Relaxed structures: Pm-3m SrTiO3(110) on Ia-3 Gd2O3(110)

4 cells of SrTiO3(110) on 1 of Gd2O3(110), with [1-1-2] along [1-1-1]; the film is strained by −2.9% and −2.9% in the plane and +1.9% along its normal. The learned potential PET-MAD placed the film on the substrate, for up to three pairs of terminations. DFT then relaxed up to 6 Å on each side of the interface, with the rest of the substrate held and the rest of the film rigid, and the same atoms of each slab alone.

The interface (40 Gd, 144 O, 28 Sr and 28 Ti atoms), relaxed in r2SCAN+rVV10:
240
Lattice="9.281 0 0 -3.0936 8.7502 0 0 0 51.2" pbc="T T F"
O 0.876 4.303 6.592
O 3.855 2.333 6.658
Gd 4.344 0.209 6.791
O 6.716 5.975 6.823
O 2.48 7.079 6.871
Gd 1.564 2.264 6.966
Gd 4.66 6.597 6.981
Gd -1.237 4.229 7.128
O 2.286 0.023 7.192
O -0.645 2.017 7.163
Gd 1.751 5.41 8.285
O 5.312 7.934 8.499
O 5.322 0.85 8.574
O 4.087 5.288 8.562
Gd -1.749 7.345 8.575
Gd 4.469 3.035 8.667
O 6.683 3.417 8.797
O -0.466 5.474 8.81
Gd 7.563 1.28 8.898
O 2.132 3.162 8.866
O -0.739 8.64 10.21
O 2.097 6.539 10.29
Gd 4.433 6.73 10.335
O -0.471 2.337 10.468
Gd -1.538 4.38 10.549
Gd 4.632 0 10.561
O 6.663 6.421 10.609
Gd 1.75 2.035 10.775
O 4.095 2.215 10.784
O 6.93 0.077 10.867
Gd -1.353 7.519 12.149
O 6.676 3.268 12.22
O 4.104 5.64 12.233
O -0.489 5.319 12.315
Gd 7.928 1.368 12.386
Gd 1.741 5.743 12.386
O 2.084 3.5 12.458
O 0.856 7.937 12.54
O 0.856 0.821 12.553
Gd 4.447 3.418 12.624
Gd 7.54 4.512 14.043
O 3.95 8.743 13.962
O -2.355 6.801 14.056
O 3.833 1.873 14.187
Gd 1.547 2.188 14.281
Gd 4.641 6.563 14.281
O -0.739 2.502 14.375
O 2.355 6.324 14.506
Gd 1.741 8.613 14.519
O 5.331 4.383 14.6
Gd 7.928 0.957 15.938
O 2.238 3.554 16.009
O -0.856 5.189 16.022
O 1.01 0.875 16.104
Gd 4.447 3.007 16.175
Gd -1.741 7.382 16.175
O 0.489 7.807 16.247
O 5.699 1.107 16.341
O 5.177 7.485 16.329
Gd 1.353 5.606 16.413
O 8.271 2.14 17.845
Gd 1.353 2.325 17.832
O 5.448 4.3 17.75
O 2.605 6.7 17.976
Gd 4.641 0 18.07
Gd -1.547 4.375 18.07
O 3.582 2.05 18.164
Gd 4.835 6.426 18.308
O -2.083 6.61 18.295
O 0.739 4.45 18.389
Gd 4.833 3.142 19.732
O 1.021 1.271 19.811
O 0.481 7.654 19.808
O 5.693 0.934 19.929
Gd 7.929 1.361 19.926
Gd 1.741 5.747 19.967
O 5.167 7.879 20.02
O 7.048 3.555 20.096
O 3.941 5.198 20.121
Gd -1.762 7.805 20.163
O 3.816 2.404 21.625
O 0.877 4.342 21.566
Gd 4.421 0.126 21.661
O 6.899 6.262 21.73
Gd 1.548 2.187 21.906
Gd 4.594 6.544 21.892
O 8.56 1.874 22.039
O 2.312 6.882 21.958
Gd -1.367 4.246 22.082
O -0.88 8.738 22.181
O 3.963 5.17 23.473
Gd 1.708 5.268 23.514
O 6.67 3.264 23.563
Gd -1.749 7.401 23.627
Gd 7.393 1.134 23.742
Gd 4.452 3.052 23.714
O 5.175 0.735 23.787
O 5.305 7.792 23.756
O -0.609 5.494 23.939
O 2.063 2.998 24.017
O 8.345 1.813 25.61
O 2.041 6.229 25.581
O -1.077 8.39 25.574
O 5.171 4.069 25.736
Sr 4.445 6.328 25.779
Sr 7.595 4.137 25.878
Sr 1.334 8.496 26.182
Sr 1.403 1.962 26.277
O 5.905 1.742 26.717
O -0.264 6.224 26.938
O 5.848 8.296 26.875
O 2.817 3.974 26.956
Ti 1.396 5.267 27.041
Ti 7.577 0.865 27.051
Ti 4.519 3.083 27.091
Ti -1.724 7.432 27.057
O 3.494 1.562 27.821
O 0.309 3.812 27.789
O 6.557 5.94 27.814
O 3.415 8.186 27.842
O 8.14 1.695 28.502
O 1.961 6.071 28.514
O -1.161 8.285 28.5
O 5.098 3.826 28.581
Ti 2.952 0.894 29.527
Ti -0.15 3.1 29.501
Ti 6.05 5.269 29.497
Ti 2.95 7.445 29.513
O 1.404 2.002 29.578
O 4.493 6.351 29.641
O 7.589 4.167 29.682
O 1.381 8.526 29.659
Sr 6.059 1.974 29.818
Sr 2.96 4.19 29.78
Sr -0.148 6.374 29.764
Sr 6.037 8.559 29.788
O 3.733 2.014 30.898
O 0.655 4.196 30.889
O 6.835 6.396 30.895
O 3.736 8.567 30.908
O 8.397 2.006 31.077
O 5.292 4.21 31.109
O 2.197 6.386 31.087
O -0.911 8.596 31.08
Ti 7.58 0.88 32.403
Sr 1.393 1.974 32.403
O 6.033 1.974 32.403
Ti 4.486 3.068 32.403
O 2.939 4.162 32.403
Sr 7.58 4.162 32.403
Ti 1.393 5.255 32.403
O -0.154 6.349 32.403
Sr 4.486 6.349 32.403
Ti -1.701 7.443 32.403
Sr 1.392 8.537 32.403
O 6.033 8.537 32.403
O 3.713 1.974 33.809
O 8.353 1.974 33.809
O 0.619 4.162 33.809
O 5.26 4.162 33.809
O 2.166 6.349 33.809
O 6.806 6.349 33.809
O -0.928 8.537 33.809
O 3.713 8.537 33.809
Ti 2.939 0.88 35.215
O 1.393 1.974 35.215
Sr 6.033 1.974 35.215
Ti -0.154 3.068 35.215
Sr 2.939 4.162 35.215
O 7.58 4.162 35.215
Ti 6.033 5.255 35.215
Sr -0.154 6.349 35.215
O 4.486 6.349 35.215
Ti 2.939 7.443 35.215
O 1.392 8.537 35.215
Sr 6.033 8.537 35.215
O 3.713 1.974 36.622
O 8.353 1.974 36.622
O 0.619 4.162 36.622
O 5.26 4.162 36.622
O 2.166 6.349 36.622
O 6.806 6.349 36.622
O -0.928 8.537 36.622
O 3.713 8.537 36.622
Ti 7.58 0.88 38.028
Sr 1.393 1.974 38.028
O 6.033 1.974 38.028
Ti 4.486 3.068 38.028
O 2.939 4.162 38.028
Sr 7.58 4.162 38.028
Ti 1.393 5.255 38.028
O -0.154 6.349 38.028
Sr 4.486 6.349 38.028
Ti -1.701 7.443 38.028
Sr 1.392 8.537 38.028
O 6.033 8.537 38.028
O 3.713 1.974 39.434
O 8.353 1.974 39.434
O 0.619 4.162 39.434
O 5.26 4.162 39.434
O 2.166 6.349 39.434
O 6.806 6.349 39.434
O -0.928 8.537 39.434
O 3.713 8.537 39.434
O 1.378 1.955 40.848
Sr 6.047 1.997 40.796
O 7.565 4.142 40.848
Sr 2.954 4.184 40.796
O 4.472 6.33 40.848
Sr -0.14 6.372 40.796
O 1.378 8.517 40.848
Sr 6.047 8.56 40.796
Ti 2.973 0.934 40.854
Ti -0.121 3.122 40.854
Ti 6.066 5.309 40.854
Ti 2.973 7.497 40.854
O 8.278 1.865 42.152
O 5.185 4.053 42.152
O 2.091 6.24 42.152
O -1.003 8.428 42.152
O 3.66 1.901 42.31
O 0.566 4.088 42.31
O 6.754 6.276 42.31
O 3.66 8.463 42.31
Sr 1.435 2.038 43.584
Sr 7.622 4.226 43.584
Sr 4.528 6.413 43.584
Sr 1.435 8.601 43.584
Ti 7.735 1.1 43.719
Ti 4.641 3.287 43.719
Ti 1.547 5.475 43.719
Ti -1.546 7.662 43.719
O 5.929 1.827 43.918
O 2.835 4.014 43.918
O -0.258 6.202 43.918
O 5.929 8.389 43.918
O 2.365 0.073 44.731
O -0.729 2.26 44.731
O 5.459 4.448 44.731
O 2.365 6.635 44.731

The strained slab of Pm-3m SrTiO3(110) alone (84 O, 28 Sr and 28 Ti atoms), relaxed in r2SCAN+rVV10:
140
Lattice="9.281 0 0 -3.0936 8.7502 0 0 0 33.6" pbc="T T F"
O 2.345 0.039 7.295
O -0.749 2.227 7.295
O 5.438 4.414 7.296
O 2.345 6.601 7.295
O 5.91 1.8 8.112
O 2.817 3.988 8.113
O -0.277 6.176 8.113
O 5.91 8.363 8.113
Ti 7.712 1.067 8.303
Ti 4.618 3.255 8.303
Ti 1.525 5.442 8.303
Ti -1.569 7.63 8.303
Sr 1.417 2.007 8.421
Sr 7.604 4.195 8.42
Sr 4.51 6.382 8.421
Sr 1.416 8.57 8.42
O 3.642 1.873 9.694
O 0.548 4.061 9.694
O 6.735 6.248 9.694
O 3.642 8.436 9.694
O 8.257 1.838 9.874
O 5.163 4.025 9.874
O 2.07 6.213 9.874
O -1.024 8.4 9.874
Ti 2.961 0.911 11.157
O 1.357 1.924 11.16
Sr 6.031 1.972 11.211
Ti -0.133 3.099 11.157
O 7.544 4.111 11.16
Sr 2.938 4.159 11.211
Ti 6.054 5.286 11.157
Sr -0.156 6.347 11.211
O 4.451 6.299 11.16
Ti 2.961 7.474 11.157
O 1.357 8.486 11.16
Sr 6.031 8.534 11.211
O 3.711 1.972 12.546
O 0.618 4.159 12.546
O 6.805 6.347 12.546
O 3.711 8.534 12.546
O 8.353 1.974 12.615
O 5.26 4.162 12.615
O 2.166 6.349 12.615
O -0.928 8.537 12.615
Ti 7.578 0.878 13.983
Sr 1.391 1.972 13.983
O 6.031 1.972 13.983
Ti 4.484 3.065 13.983
O 2.938 4.159 13.983
Sr 7.578 4.159 13.983
Ti 1.391 5.253 13.983
O -0.156 6.347 13.983
Sr 4.484 6.347 13.983
Ti -1.703 7.441 13.983
Sr 1.391 8.534 13.983
O 6.031 8.534 13.983
O 3.711 1.972 15.389
O 8.351 1.972 15.389
O 0.617 4.159 15.389
O 5.258 4.159 15.389
O 2.164 6.347 15.389
O 6.805 6.347 15.389
O -0.929 8.534 15.389
O 3.711 8.534 15.389
Ti 2.938 0.878 16.795
O 1.391 1.972 16.795
Sr 6.031 1.972 16.795
Ti -0.156 3.065 16.795
Sr 2.938 4.159 16.795
O 7.578 4.159 16.795
Ti 6.031 5.253 16.795
Sr -0.156 6.347 16.795
O 4.484 6.347 16.795
Ti 2.938 7.441 16.795
O 1.391 8.534 16.795
Sr 6.031 8.534 16.795
O 3.711 1.972 18.201
O 8.351 1.972 18.201
O 0.617 4.159 18.201
O 5.258 4.159 18.201
O 2.164 6.347 18.201
O 6.805 6.347 18.201
O -0.929 8.534 18.201
O 3.711 8.534 18.201
Ti 7.578 0.878 19.608
Sr 1.391 1.972 19.608
O 6.031 1.972 19.608
Ti 4.484 3.065 19.608
O 2.938 4.159 19.608
Sr 7.578 4.159 19.608
Ti 1.391 5.253 19.608
O -0.156 6.347 19.608
Sr 4.484 6.347 19.608
Ti -1.703 7.441 19.608
Sr 1.391 8.534 19.608
O 6.031 8.534 19.608
O 3.711 1.972 21.014
O 8.351 1.972 21.014
O 0.617 4.159 21.014
O 5.258 4.159 21.014
O 2.164 6.347 21.014
O 6.805 6.347 21.014
O -0.929 8.534 21.014
O 3.711 8.534 21.014
Ti 2.971 0.932 22.434
O 1.376 1.953 22.428
Sr 6.045 1.995 22.376
Ti -0.123 3.119 22.434
O 7.564 4.14 22.428
Sr 2.952 4.182 22.376
Ti 6.064 5.307 22.434
O 4.47 6.328 22.428
Sr -0.142 6.37 22.376
Ti 2.971 7.494 22.434
O 1.376 8.515 22.428
Sr 6.045 8.557 22.376
O 8.276 1.863 23.732
O 5.183 4.05 23.732
O 2.089 6.238 23.732
O -1.004 8.425 23.732
O 3.658 1.899 23.89
O 0.565 4.086 23.89
O 6.752 6.274 23.89
O 3.658 8.461 23.89
Sr 1.433 2.036 25.164
Sr 7.62 4.223 25.164
Sr 4.527 6.411 25.164
Sr 1.433 8.599 25.164
Ti 7.733 1.097 25.299
Ti 4.639 3.285 25.299
Ti 1.546 5.473 25.299
Ti -1.548 7.66 25.299
O 5.927 1.824 25.498
O 2.834 4.012 25.498
O -0.26 6.199 25.498
O 5.927 8.387 25.498
O 2.363 0.07 26.311
O -0.73 2.258 26.311
O 5.457 4.445 26.311
O 2.363 6.633 26.311

The interface (40 Gd, 144 O, 28 Sr and 28 Ti atoms), relaxed in r2SCAN+rVV10:
240
Lattice="9.281 0 0 -3.0936 8.7502 0 0 0 51.2" pbc="T T F"
O 5.227 0.868 6.595
O 5.501 8.121 6.634
Gd 1.771 5.185 6.666
O 3.972 5.198 6.713
O -0.416 5.6 6.825
Gd 4.447 2.975 6.861
O 2.098 3.131 6.939
Gd -1.784 7.336 6.865
Gd 7.387 1.198 7.017
O 6.569 3.303 7.001
Gd 4.451 6.703 8.214
O -0.764 8.646 8.193
O 2.084 6.516 8.335
O -0.491 2.303 8.486
Gd -1.507 4.33 8.451
Gd 1.518 8.736 8.515
O 6.686 6.398 8.622
Gd 1.705 2.024 8.795
O 6.862 0.111 8.86
O 4.056 2.179 8.862
O 4.108 5.671 10.235
Gd -1.333 7.495 10.217
O 6.68 3.291 10.258
O -0.475 5.331 10.347
Gd 7.919 1.392 10.423
Gd 1.743 5.739 10.432
O 2.074 3.516 10.494
O 0.865 0.794 10.595
O 0.834 7.917 10.58
Gd 4.456 3.443 10.654
O 3.95 8.743 11.944
Gd 7.54 4.512 12.025
O -2.355 6.801 12.038
O 3.833 1.873 12.169
Gd 1.547 2.188 12.263
Gd 4.641 6.563 12.263
O -0.739 2.502 12.357
O 2.355 6.324 12.488
Gd 1.741 8.613 12.501
O 5.331 4.383 12.582
Gd 7.928 0.957 13.92
O 2.238 3.554 13.991
O -0.856 5.189 14.004
O 1.01 0.875 14.086
Gd 4.447 3.007 14.157
Gd -1.741 7.382 14.157
O 0.489 7.807 14.229
O 5.699 1.107 14.323
O 5.177 7.485 14.311
Gd 1.353 5.606 14.395
O 5.448 4.3 15.732
O 8.271 2.14 15.827
Gd 1.353 2.325 15.814
O 2.605 6.7 15.957
Gd 4.641 0 16.052
O 3.582 2.05 16.146
Gd -1.547 4.375 16.052
Gd 4.835 6.426 16.29
O -2.083 6.61 16.277
O 0.739 4.45 16.371
Gd 4.835 3.144 17.709
O 1.01 1.265 17.793
O 0.489 7.643 17.78
O 5.699 0.943 17.875
Gd 7.928 1.368 17.946
Gd 1.741 5.743 17.946
O 5.177 7.875 18.018
O 7.043 3.562 18.1
O 3.95 5.196 18.112
Gd -1.741 7.794 18.184
O 0.865 4.372 19.516
Gd 4.43 0.146 19.605
O 3.848 2.434 19.63
O 6.927 6.234 19.747
Gd 1.558 2.18 19.818
Gd 4.646 6.557 19.835
O 2.358 6.891 19.946
Gd -1.327 4.228 20.044
O 2.219 0 20.125
O 8.545 1.949 20.066
Gd 1.771 5.348 21.516
O 5.317 0.848 21.596
O 5.308 7.911 21.587
O 4.105 5.251 21.657
Gd 4.442 3.017 21.785
O 2.115 3.131 21.848
O 6.689 3.431 21.821
Gd -1.763 7.338 21.773
O -0.458 5.458 21.882
Gd 7.549 1.2 22
O 2.424 0.008 23.072
Gd 4.458 6.696 23.39
O -0.456 2.302 23.48
Gd -1.531 4.352 23.474
O 2.076 6.463 23.489
O 6.624 6.247 23.607
Gd 1.542 8.675 23.555
Gd 1.778 1.925 23.674
O 6.906 0.076 23.95
O 4.053 2.358 24.005
O 7.125 3.682 25.613
O 4.264 5.824 25.583
Sr 7.958 1.363 25.728
O 0.953 8.177 25.71
O 1.11 1.337 25.767
Sr 1.87 5.95 26.031
Sr 4.802 3.526 26.187
O 0.43 3.903 26.316
Sr -1.227 8.048 26.801
Ti -1.29 4.628 26.936
O 6.665 6.01 26.931
O 3.385 8.03 26.857
Ti 1.702 2.54 27.014
Ti 4.89 6.833 26.983
Ti 4.898 0.32 27.054
O 3.404 1.654 27.086
O 5.988 1.737 27.799
O 2.634 4.051 27.893
O 5.778 8.354 27.895
O -0.166 5.973 27.956
O 7.508 3.796 28.428
O 1.056 1.799 28.484
O 4.326 6.025 28.455
O 1.211 8.249 28.508
O -1.294 8.017 29.448
Ti 0.193 0.342 29.532
Ti 6.434 2.496 29.481
O 4.885 3.597 29.518
Ti 3.331 4.701 29.511
Ti 0.274 6.869 29.558
Sr 3.296 1.426 29.742
Sr 6.451 5.765 29.713
Sr 3.367 7.973 29.727
O 7.956 1.417 29.758
Sr 0.244 3.658 29.81
O 1.848 5.865 29.771
O 5.606 1.406 30.878
O 2.564 3.581 30.907
O -0.569 5.812 30.922
O 5.682 7.935 30.899
O 7.167 3.614 31.048
O 1.017 1.377 31.075
O 4.139 5.752 31.07
O 0.948 7.982 31.096
Ti 4.89 0.342 32.398
O 3.344 1.436 32.398
Sr 7.984 1.436 32.398
Ti 1.797 2.529 32.398
O 0.25 3.623 32.398
Sr 4.89 3.623 32.398
Ti -1.297 4.717 32.398
Sr 1.797 5.811 32.398
O 6.437 5.811 32.398
Ti 4.89 6.904 32.398
Sr -1.297 7.998 32.398
O 3.344 7.998 32.398
O 1.023 1.436 33.804
O 5.664 1.436 33.804
O 2.57 3.623 33.804
O 7.211 3.623 33.804
O -0.524 5.811 33.804
O 4.117 5.811 33.804
O 1.023 7.998 33.804
O 5.664 7.998 33.804
Ti 0.25 0.342 35.21
Sr 3.344 1.436 35.21
O 7.984 1.436 35.21
Ti 6.437 2.529 35.21
Sr 0.25 3.623 35.21
O 4.89 3.623 35.21
Ti 3.344 4.717 35.21
O 1.797 5.811 35.21
Sr 6.437 5.811 35.21
Ti 0.25 6.904 35.21
O -1.297 7.998 35.21
Sr 3.344 7.998 35.21
O 1.023 1.436 36.617
O 5.664 1.436 36.617
O 2.57 3.623 36.617
O 7.211 3.623 36.617
O -0.524 5.811 36.617
O 4.117 5.811 36.617
O 1.023 7.998 36.617
O 5.664 7.998 36.617
Ti 4.89 0.342 38.023
O 3.344 1.436 38.023
Sr 7.984 1.436 38.023
Ti 1.797 2.529 38.023
O 0.25 3.623 38.023
Sr 4.89 3.623 38.023
Ti -1.297 4.717 38.023
Sr 1.797 5.811 38.023
O 6.437 5.811 38.023
Ti 4.89 6.904 38.023
Sr -1.297 7.998 38.023
O 3.344 7.998 38.023
O 1.023 1.436 39.429
O 5.664 1.436 39.429
O 2.57 3.623 39.429
O 7.211 3.623 39.429
O -0.524 5.811 39.429
O 4.117 5.811 39.429
O 1.023 7.998 39.429
O 5.664 7.998 39.429
Ti 0.21 0.293 40.849
Sr 3.327 1.415 40.791
O 7.997 1.456 40.843
Ti 6.398 2.48 40.849
Sr 0.233 3.602 40.791
O 4.904 3.643 40.843
Ti 3.304 4.668 40.849
O 1.81 5.831 40.843
Sr 6.42 5.79 40.791
Ti 0.21 6.855 40.849
O -1.284 8.018 40.843
Sr 3.327 7.977 40.791
O 1.101 1.543 42.147
O 7.288 3.73 42.147
O 4.194 5.918 42.147
O 1.101 8.105 42.147
O 5.715 1.51 42.305
O 2.621 3.697 42.305
O -0.472 5.885 42.305
O 5.715 8.072 42.305
Sr 7.937 1.374 43.579
Sr 4.844 3.562 43.579
Sr 1.75 5.75 43.579
Sr -1.343 7.937 43.579
Ti 4.735 0.123 43.714
Ti 1.641 2.31 43.714
Ti -1.452 4.498 43.714
Ti 4.735 6.685 43.714
O 3.448 1.583 43.913
O 0.354 3.77 43.913
O 6.541 5.958 43.913
O 3.448 8.146 43.913
O 0.82 1.153 44.726
O 7.007 3.34 44.726
O 3.914 5.528 44.726
O 0.82 7.715 44.726
